Relaxed structures: MgAgGaTe3

In MgAgGaTe3, every Ga atom was replaced by Al or In. Each began in the structure of MgAgGaTe3, and the atoms and the lattice relaxed within its symmetry.

MgAgGaTe3 (Cm), relaxed in PBEsol (VASP):
{"group": "Cm", "cell": {"a": 14.699, "b": 4.423, "c": 6.359, "beta": 115.49}, "sites": [["Ag", "2a", 0.0009, 0, 0.0027], ["Ga", "2a", 0.1607, 0.5, 0.6822], ["Mg", "2a", 0.3294, 0, 0.3334], ["Te", "2a", 0.0004, 0.5, 0.7524], ["Te", "2a", 0.1611, 0, 0.4363], ["Te", "2a", 0.3272, 0.5, 0.0686]]}

MgAgAlTe3 (Cm), relaxed in HSE06 (VASP):
{"group": "Cm", "cell": {"a": 14.852, "b": 4.424, "c": 6.449, "beta": 115.69}, "sites": [["Ag", "2a", 0.0003, 0, 0.0043], ["Al", "2a", 0.161, 0.5, 0.6823], ["Mg", "2a", 0.3295, 0, 0.3336], ["Te", "2a", 0.0011, 0.5, 0.7429], ["Te", "2a", 0.1644, 0, 0.4442], ["Te", "2a", 0.3235, 0.5, 0.0682]]}

MgAgAlTe3 (Cm), relaxed in PBEsol (VASP):
{"group": "Cm", "cell": {"a": 14.723, "b": 4.416, "c": 6.37, "beta": 115.59}, "sites": [["Ag", "2a", 0.0007, 0, 0.0029], ["Al", "2a", 0.1607, 0.5, 0.6819], ["Mg", "2a", 0.3296, 0, 0.3337], ["Te", "2a", 0.0006, 0.5, 0.751], ["Te", "2a", 0.1617, 0, 0.438], ["Te", "2a", 0.3266, 0.5, 0.068]]}

MgAgInTe3 (Cm), relaxed in HSE06 (VASP):
{"group": "Cm", "cell": {"a": 15.175, "b": 4.58, "c": 6.508, "beta": 115.3}, "sites": [["Ag", "2a", 0.4968, 0.5, 0.9963], ["In", "2a", 0.1614, 0.5, 0.6812], ["Mg", "2a", 0.3324, 0, 0.3369], ["Te", "2a", 0.164, 0, 0.4211], ["Te", "2a", 0.3307, 0.5, 0.0891], ["Te", "2a", 0.4946, 0, 0.7509]]}

MgAgInTe3 (Cm), relaxed in PBEsol (VASP):
{"group": "Cm", "cell": {"a": 15.028, "b": 4.56, "c": 6.421, "beta": 115.15}, "sites": [["Ag", "2a", 0.497, 0.5, 0.9952], ["In", "2a", 0.1611, 0.5, 0.6805], ["Mg", "2a", 0.3327, 0, 0.3376], ["Te", "2a", 0.1611, 0, 0.4139], ["Te", "2a", 0.3335, 0.5, 0.0889], ["Te", "2a", 0.4945, 0, 0.7594]]}

MgAgInTe3 (Cm), held on the lattice of MgAgGaTe3, relaxed in HSE06 (VASP):
{"group": "Cm", "cell": {"a": 14.845, "b": 4.433, "c": 6.448, "beta": 115.64}, "sites": [["Ag", "2a", 0.4976, 0.5, 0.0008], ["In", "2a", 0.161, 0.5, 0.6807], ["Mg", "2a", 0.3322, 0, 0.3362], ["Te", "2a", 0.1642, 0, 0.4185], ["Te", "2a", 0.3316, 0.5, 0.089], ["Te", "2a", 0.4932, 0, 0.7502]]}

MgAgInTe3 (Cm), held on the lattice of MgAgGaTe3, relaxed in PBEsol (VASP):
{"group": "Cm", "cell": {"a": 14.698, "b": 4.423, "c": 6.359, "beta": 115.49}, "sites": [["Ag", "2a", 0.4979, 0.5, 0.9987], ["In", "2a", 0.1608, 0.5, 0.6807], ["Mg", "2a", 0.3322, 0, 0.3361], ["Te", "2a", 0.162, 0, 0.4135], ["Te", "2a", 0.3341, 0.5, 0.0896], ["Te", "2a", 0.4928, 0, 0.7569]]}

MgAgInTe3 (Cm), held on the lattice of MgAgGaTe3, relaxed in r2SCAN (VASP):
{"group": "Cm", "cell": {"a": 14.815, "b": 4.439, "c": 6.424, "beta": 115.52}, "sites": [["Ag", "2a", 0.4978, 0.5, 0.0004], ["In", "2a", 0.161, 0.5, 0.6808], ["Mg", "2a", 0.3322, 0, 0.3359], ["Te", "2a", 0.1638, 0, 0.4166], ["Te", "2a", 0.3323, 0.5, 0.0901], ["Te", "2a", 0.4927, 0, 0.7517]]}
